Relaxed crystal structures

Na6GaNb3Si6O24 (P1), relaxed in r2SCAN:
{"group": "P1", "cell": {"a": 8.922, "b": 8.92, "c": 8.908, "alpha": 90.49, "beta": 119.5, "gamma": 119.96}, "sites": [["Na", "1a", 0, 0, 0], ["Na", "1a", 0.0031, 0.4848, 0.4968], ["Na", "1a", 0.1614, 0.8649, 0.3991], ["Na", "1a", 0.4977, 0.7452, 0.8693], ["Na", "1a", 0.5261, 0.2384, 0.1094], ["Na", "1a", 0.8627, 0.1128, 0.6159], ["Ga", "1a", 0.7145, 0.132, 0.8496], ["Nb", "1a", 0.291, 0.8402, 0.1379], ["Nb", "1a", 0.3005, 0.3472, 0.6399], ["Nb", "1a", 0.7082, 0.6262, 0.347], ["Si", "1a", 0.213, 0.4353, 0.9595], ["Si", "1a", 0.2227, 0.9456, 0.7441], ["Si", "1a", 0.4965, 0.7362, 0.5345], ["Si", "1a", 0.5213, 0.2372, 0.4639], ["Si", "1a", 0.7887, 0.5221, 0.0255], ["Si", "1a", 0.7926, 0.0309, 0.2406], ["O", "1a", 0.0136, 0.2583, 0.9351], ["O", "1a", 0.0051, 0.7653, 0.5682], ["O", "1a", 0.1937, 0.4213, 0.7664], ["O", "1a", 0.2257, 0.934, 0.9278], ["O", "1a", 0.2297, 0.1306, 0.717], ["O", "1a", 0.2553, 0.6353, 0.0195], ["O", "1a", 0.3324, 0.5655, 0.5616], ["O", "1a", 0.3318, 0.0616, 0.2707], ["O", "1a", 0.3589, 0.7834, 0.365], ["O", "1a", 0.3945, 0.2887, 0.5148], ["O", "1a", 0.409, 0.9533, 0.7503], ["O", "1a", 0.4308, 0.4592, 0.1157], ["O", "1a", 0.5811, 0.5131, 0.8674], ["O", "1a", 0.592, 1.0104, 0.2262], ["O", "1a", 0.6037, 0.674, 0.4666], ["O", "1a", 0.6571, 0.1904, 0.6254], ["O", "1a", 0.6688, 0.4016, 0.4181], ["O", "1a", 0.6806, 0.9063, 0.7217], ["O", "1a", 0.7479, 0.3271, -0.0173], ["O", "1a", 0.7864, 0.0364, 0.0596], ["O", "1a", 0.7797, 0.8456, 0.2778], ["O", "1a", 0.8248, 0.5657, 0.225], ["O", "1a", 0.9975, 0.2075, 0.4253], ["O", "1a", 0.9936, 0.7047, 0.0494]]}

LiAl2NbO6 (R3), relaxed in r2SCAN:
{"group": "R3", "cell": {"a": 4.955, "c": 13.384}, "sites": [["Nb", "3a", 0, 0, 0.155], ["Li", "3a", 0, 0, 0.3685], ["Al", "3a", 0, 0, 0.6524], ["Al", "3a", 0, 0, 0.859], ["O", "9b", 0.3274, -0.0036, 0.2516], ["O", "9b", 0.6989, 0.9732, 0.755]]}

Ca2AlNbO6 (P21/c), relaxed in r2SCAN:
{"group": "P2_1/c", "cell": {"a": 5.36, "b": 5.425, "c": 9.297, "beta": 125.07}, "sites": [["Ca", "4e", 0.2413, 0.0369, 0.749], ["Al", "2a", 0, 0, 0], ["Nb", "2d", 0.5, 0, 0.5], ["O", "4e", 0.1698, 0.2171, 0.4625], ["O", "4e", 0.2449, 0.7085, 0.462], ["O", "4e", 0.3172, 0.0164, 0.245]]}

Sr2ScNbO6 (P21/c), relaxed in r2SCAN:
{"group": "P2_1/n", "cell": {"a": 5.702, "b": 5.705, "c": 8.051, "beta": 90.05}, "sites": [["Sr", "4e", 0.5042, 0.5211, 0.2501], ["Sc", "2c", 0, 0.5, 0], ["Nb", "2b", 0.5, 0, 0], ["O", "4e", 0.2301, 0.2167, 0.9687], ["O", "4e", 0.2842, 0.729, 0.968], ["O", "4e", 0.4395, 0.9898, 0.2433]]}

Sr2InNbO6 (P21/c), relaxed in r2SCAN:
{"group": "P2_1/n", "cell": {"a": 5.734, "b": 5.769, "c": 8.119, "beta": 90.09}, "sites": [["Sr", "4e", 0.5061, 0.5302, 0.2504], ["In", "2c", 0, 0.5, 0], ["Nb", "2b", 0.5, 0, 0], ["O", "4e", 0.2264, 0.2059, 0.9646], ["O", "4e", 0.2956, 0.7257, 0.9623], ["O", "4e", 0.4304, 0.9838, 0.2395]]}
